Relaxed structures: F-43m ZnSe(110) on Pbcn CaNb2O6(100)

4 cells of ZnSe(110) on 3 of CaNb2O6(100), with [001] along [010]; the film is strained by +1.6% and −2.2% in the plane and −0.1% along its normal. The learned potential PET-MAD placed the film on the substrate, for up to three pairs of terminations. DFT then relaxed up to 6 Å on each side of the interface, with the rest of the substrate held and the rest of the film rigid, and the same atoms of each slab alone.

The strained slab of F-43m ZnSe(110) alone (40 Se and 40 Zn atoms), relaxed in r2SCAN+rVV10:
80
Lattice="0 5.7365 0 -15.6189 0 0 0 0 32" pbc="T T F"
Se -12.448 2.304 6.878
Se -8.542 2.304 6.878
Se -4.638 2.305 6.878
Se -0.733 2.304 6.879
Zn -14.4 1.147 7.529
Zn -10.496 1.147 7.529
Zn -6.591 1.147 7.529
Zn -2.687 1.147 7.529
Zn -12.443 3.586 8.941
Zn -8.538 3.586 8.94
Zn -4.633 3.587 8.941
Zn -0.729 3.587 8.941
Se -14.397 5.048 9.052
Se -10.492 5.048 9.052
Se -6.587 5.049 9.052
Se -2.682 5.05 9.052
Zn -14.395 0.743 11.045
Zn -10.491 0.743 11.045
Zn -6.586 0.744 11.046
Zn -2.681 0.744 11.046
Se -12.444 2.205 10.998
Se -8.54 2.204 10.998
Se -4.634 2.204 10.998
Se -0.729 2.204 10.998
Zn -12.444 3.597 13.01
Zn -8.539 3.597 13.01
Zn -4.634 3.597 13.01
Zn -0.73 3.597 13.01
Se -14.396 5.05 13.01
Se -10.491 5.05 13.01
Se -6.587 5.05 13.01
Se -2.682 5.05 13.01
Zn -14.396 0.728 15.004
Zn -10.491 0.728 15.004
Zn -6.587 0.728 15.004
Zn -2.682 0.728 15.004
Se -12.444 2.182 15.004
Se -8.539 2.182 15.004
Se -4.634 2.182 15.004
Se -0.729 2.182 15.004
Zn -12.444 3.597 16.998
Zn -8.539 3.597 16.998
Zn -4.634 3.597 16.998
Zn -0.73 3.597 16.998
Se -14.396 5.05 16.998
Se -10.491 5.05 16.998
Se -6.587 5.05 16.998
Se -2.682 5.05 16.998
Zn -14.396 0.728 18.992
Zn -10.491 0.728 18.992
Zn -6.587 0.728 18.992
Zn -2.682 0.728 18.992
Se -12.444 2.182 18.992
Se -8.539 2.182 18.992
Se -4.634 2.182 18.992
Se -0.729 2.182 18.992
Zn -12.443 3.608 20.956
Zn -8.538 3.608 20.956
Zn -4.633 3.608 20.956
Zn -0.728 3.608 20.956
Se -14.396 5.069 21.002
Se -10.491 5.069 21.002
Se -6.586 5.069 21.002
Se -2.682 5.069 21.002
Se -12.445 2.176 22.949
Se -8.54 2.176 22.949
Se -4.635 2.176 22.949
Se -0.73 2.176 22.949
Zn -14.396 0.714 23.06
Zn -10.491 0.714 23.06
Zn -6.586 0.714 23.06
Zn -2.682 0.714 23.06
Zn -12.448 4.01 24.471
Zn -8.543 4.01 24.471
Zn -4.639 4.01 24.471
Zn -0.734 4.01 24.471
Se -14.399 5.168 25.122
Se -10.495 5.168 25.122
Se -6.59 5.168 25.122
Se -2.685 5.168 25.122
